Relaxed structures: HfTe4

Films of HfTe4 with (110) faces were cut to different thicknesses. Each has the bulk's composition, and bare surfaces. The in-plane lattice was held at the bulk's, and all atoms relaxed.

HfTe4 (P4/mcc), relaxed in r2SCAN+rVV10:
{"group": "P4/mcc", "cell": {"a": 6.574, "c": 7.243}, "sites": [["Hf", "2a", 0, 0, 0.25], ["Te", "8m", 0.1396, 0.3309, 0]]}

The (110) surface of HfTe4 (P4/mcc), 9.2 Å film, relaxed in r2SCAN:
20
Lattice="7.3366 0 0 0 9.3872 0 0 0 21.977" pbc="T T F"
Te 0 4.116 6.62
Te 3.668 5.271 6.62
Te 3.668 2.74 7.669
Te 0 6.647 7.669
Hf 1.834 4.694 8.93
Hf 5.502 4.694 8.93
Te 0 2.493 9.577
Te 3.668 6.894 9.577
Te 3.668 0.969 10.8
Te 0 8.418 10.8
Te 3.668 3.725 11.177
Te 0 5.662 11.177
Te 0 2.201 12.4
Te 3.668 7.187 12.4
Hf 1.834 0 13.047
Hf 5.502 0 13.047
Te 3.668 1.954 14.308
Te 0 7.433 14.308
Te 0 0.577 15.357
Te 3.668 8.81 15.357

The (110) surface of HfTe4 (P4/mcc), 9.2 Å film, relaxed in PBEsol:
20
Lattice="7.1015 0 0 0 9.1969 0 0 0 21.977" pbc="T T F"
Te 0 4.05 6.669
Te 3.551 5.147 6.669
Te 3.551 2.619 7.77
Te 0 6.578 7.77
Hf 1.775 4.598 8.971
Hf 5.326 4.598 8.971
Te 0 2.396 9.59
Te 3.551 6.801 9.59
Te 3.551 0.931 10.749
Te 0 8.266 10.749
Te 3.551 3.667 11.228
Te 0 5.53 11.228
Te 0 2.203 12.387
Te 3.551 6.994 12.387
Hf 1.775 0 13.006
Hf 5.326 0 13.006
Te 3.551 1.98 14.207
Te 0 7.217 14.207
Te 0 0.549 15.308
Te 3.551 8.648 15.308

The (110) surface of HfTe4 (P4/mcc), 9.2 Å film, relaxed in r2SCAN+rVV10:
20
Lattice="7.2431 0 0 0 9.2973 0 0 0 21.977" pbc="T T F"
Te 0 4.083 6.63
Te 3.622 5.214 6.63
Te 3.622 2.683 7.691
Te 0 6.614 7.691
Hf 1.811 4.649 8.94
Hf 5.432 4.649 8.94
Te 0 2.443 9.581
Te 3.622 6.854 9.581
Te 3.622 0.954 10.785
Te 0 8.344 10.785
Te 3.622 3.695 11.191
Te 0 5.602 11.191
Te 0 2.206 12.396
Te 3.622 7.092 12.396
Hf 1.811 0 13.037
Hf 5.432 0 13.037
Te 3.622 1.966 14.286
Te 0 7.332 14.286
Te 0 0.565 15.347
Te 3.622 8.732 15.347

The (110) surface of HfTe4 (P4/mcc), 13.8 Å film, relaxed in r2SCAN:
30
Lattice="7.3366 0 0 0 9.3872 0 0 0 26.5761" pbc="T T F"
Te 0 4.124 6.503
Te 3.668 5.263 6.503
Te 3.668 2.722 7.474
Te 0 6.665 7.474
Hf 1.834 4.694 8.792
Hf 5.502 4.694 8.792
Te 0 2.456 9.492
Te 3.668 6.931 9.492
Te 3.668 3.841 10.992
Te 0 5.547 10.992
Te 3.668 0.996 11.104
Te 0 8.391 11.104
Te 0 2.132 12.352
Te 3.668 7.256 12.352
Hf 1.834 0 13.288
Hf 5.502 0 13.288
Te 3.668 2.132 14.225
Te 0 7.256 14.225
Te 0 0.996 15.472
Te 3.668 8.391 15.472
Te 0 3.841 15.584
Te 3.668 5.547 15.584
Te 3.668 2.456 17.084
Te 0 6.931 17.084
Hf 1.834 4.694 17.784
Hf 5.502 4.694 17.784
Te 0 2.722 19.103
Te 3.668 6.665 19.103
Te 3.668 4.124 20.073
Te 0 5.263 20.073

The (110) surface of HfTe4 (P4/mcc), 13.8 Å film, relaxed in PBEsol:
30
Lattice="7.1015 0 0 0 9.1969 0 0 0 26.5761" pbc="T T F"
Te 0 4.045 6.608
Te 3.551 5.152 6.608
Te 3.551 2.624 7.621
Te 0 6.573 7.621
Hf 1.775 4.598 8.889
Hf 5.326 4.598 8.889
Te 0 2.374 9.577
Te 3.551 6.822 9.577
Te 3.551 0.916 11.076
Te 3.551 3.747 11.1
Te 0 5.45 11.1
Te 0 8.28 11.076
Te 0 2.178 12.412
Te 3.551 7.019 12.412
Hf 1.775 0 13.288
Hf 5.326 0 13.288
Te 3.551 2.178 14.164
Te 0 7.019 14.164
Te 0 0.916 15.5
Te 0 3.747 15.476
Te 3.551 5.45 15.476
Te 3.551 8.28 15.5
Te 3.551 2.374 16.999
Te 0 6.822 16.999
Hf 1.775 4.598 17.687
Hf 5.326 4.598 17.687
Te 0 2.624 18.955
Te 3.551 6.573 18.955
Te 3.551 4.045 19.968
Te 0 5.152 19.968

The (110) surface of HfTe4 (P4/mcc), 13.8 Å film, relaxed in r2SCAN+rVV10:
30
Lattice="7.2431 0 0 0 9.2973 0 0 0 26.5761" pbc="T T F"
Te 0 4.091 6.546
Te 3.622 5.206 6.546
Te 3.622 2.669 7.536
Te 0 6.628 7.536
Hf 1.811 4.649 8.838
Hf 5.432 4.649 8.838
Te 0 2.404 9.518
Te 3.622 6.893 9.518
Te 3.622 3.8 11.047
Te 0 5.497 11.047
Te 3.622 0.972 11.084
Te 0 8.326 11.084
Te 0 2.145 12.366
Te 3.622 7.152 12.366
Hf 1.811 0 13.288
Hf 5.432 0 13.288
Te 3.622 2.145 14.21
Te 0 7.152 14.21
Te 0 0.972 15.493
Te 0 3.8 15.529
Te 3.622 5.497 15.529
Te 3.622 8.326 15.493
Te 3.622 2.404 17.058
Te 0 6.893 17.058
Hf 1.811 4.649 17.738
Hf 5.432 4.649 17.738
Te 0 2.669 19.04
Te 3.622 6.628 19.04
Te 3.622 4.091 20.03
Te 0 5.206 20.03

The (110) surface of HfTe4 (P4/mcc), 18.4 Å film, relaxed in r2SCAN:
40
Lattice="7.3366 0 0 0 9.3872 0 0 0 31.1752" pbc="T T F"
Te 0 4.126 6.461
Te 3.668 5.261 6.461
Te 3.668 2.716 7.423
Te 0 6.671 7.423
Hf 1.834 4.694 8.742
Hf 5.502 4.694 8.742
Te 0 2.472 9.471
Te 3.668 6.915 9.471
Te 3.668 3.825 10.935
Te 0 5.562 10.935
Te 3.668 0.985 11.016
Te 0 8.402 11.016
Te 0 2.151 12.336
Te 3.668 7.236 12.336
Hf 1.834 0 13.208
Hf 5.502 0 13.208
Te 3.668 2.168 14.147
Te 0 7.219 14.147
Te 0 0.901 15.398
Te 3.668 8.486 15.398
Te 0 3.793 15.777
Te 3.668 5.594 15.777
Te 3.668 2.525 17.028
Te 0 6.862 17.028
Hf 1.834 4.694 17.967
Hf 5.502 4.694 17.967
Te 0 2.543 18.839
Te 3.668 6.844 18.839
Te 3.668 0.868 20.24
Te 3.668 3.709 20.16
Te 0 5.679 20.16
Te 0 8.519 20.24
Te 0 2.222 21.704
Te 3.668 7.165 21.704
Hf 1.834 0 22.433
Hf 5.502 0 22.433
Te 3.668 1.978 23.752
Te 0 7.409 23.752
Te 0 0.567 24.715
Te 3.668 8.82 24.715

The (110) surface of HfTe4 (P4/mcc), 18.4 Å film, relaxed in PBEsol:
40
Lattice="7.1015 0 0 0 9.1969 0 0 0 31.1752" pbc="T T F"
Te 0 4.057 6.619
Te 3.551 5.14 6.619
Te 3.551 2.612 7.641
Te 0 6.585 7.641
Hf 1.775 4.598 8.899
Hf 5.326 4.598 8.899
Te 0 2.383 9.6
Te 3.551 6.814 9.6
Te 3.551 0.921 11.058
Te 3.551 3.743 11.107
Te 0 5.454 11.107
Te 0 8.275 11.058
Te 0 2.181 12.437
Te 3.551 7.016 12.437
Hf 1.775 0 13.263
Hf 5.326 0 13.263
Te 3.551 2.19 14.155
Te 0 7.007 14.155
Te 0 0.852 15.472
Te 3.551 8.345 15.472
Te 0 3.746 15.703
Te 3.551 5.451 15.703
Te 3.551 2.409 17.02
Te 0 6.788 17.02
Hf 1.775 4.598 17.912
Hf 5.326 4.598 17.912
Te 0 2.417 18.738
Te 3.551 6.78 18.738
Te 3.551 0.855 20.068
Te 3.551 3.677 20.118
Te 0 5.52 20.118
Te 0 8.342 20.068
Te 0 2.215 21.576
Te 3.551 6.982 21.576
Hf 1.775 0 22.277
Hf 5.326 0 22.277
Te 3.551 1.986 23.534
Te 0 7.211 23.534
Te 0 0.541 24.556
Te 3.551 8.656 24.556

The (110) surface of HfTe4 (P4/mcc), 18.4 Å film, relaxed in r2SCAN+rVV10:
40
Lattice="7.2431 0 0 0 9.2973 0 0 0 31.1752" pbc="T T F"
Te 0 4.098 6.523
Te 3.622 5.199 6.523
Te 3.622 2.66 7.51
Te 0 6.638 7.51
Hf 1.811 4.649 8.808
Hf 5.432 4.649 8.808
Te 0 2.42 9.521
Te 3.622 6.877 9.521
Te 3.622 0.963 11.025
Te 3.622 3.787 11.01
Te 0 5.51 11.01
Te 0 8.334 11.025
Te 0 2.163 12.374
Te 3.622 7.134 12.374
Hf 1.811 0 13.231
Hf 5.432 0 13.231
Te 3.622 2.18 14.154
Te 0 7.117 14.154
Te 0 0.882 15.436
Te 3.622 8.415 15.436
Te 0 3.766 15.739
Te 3.622 5.531 15.739
Te 3.622 2.468 17.022
Te 0 6.829 17.022
Hf 1.811 4.649 17.944
Hf 5.432 4.649 17.944
Te 0 2.485 18.801
Te 3.622 6.812 18.801
Te 3.622 0.862 20.165
Te 3.622 3.686 20.15
Te 0 5.612 20.15
Te 0 8.435 20.165
Te 0 2.229 21.655
Te 3.622 7.069 21.655
Hf 1.811 0 22.367
Hf 5.432 0 22.367
Te 3.622 1.989 23.665
Te 0 7.308 23.665
Te 0 0.55 24.652
Te 3.622 8.747 24.652
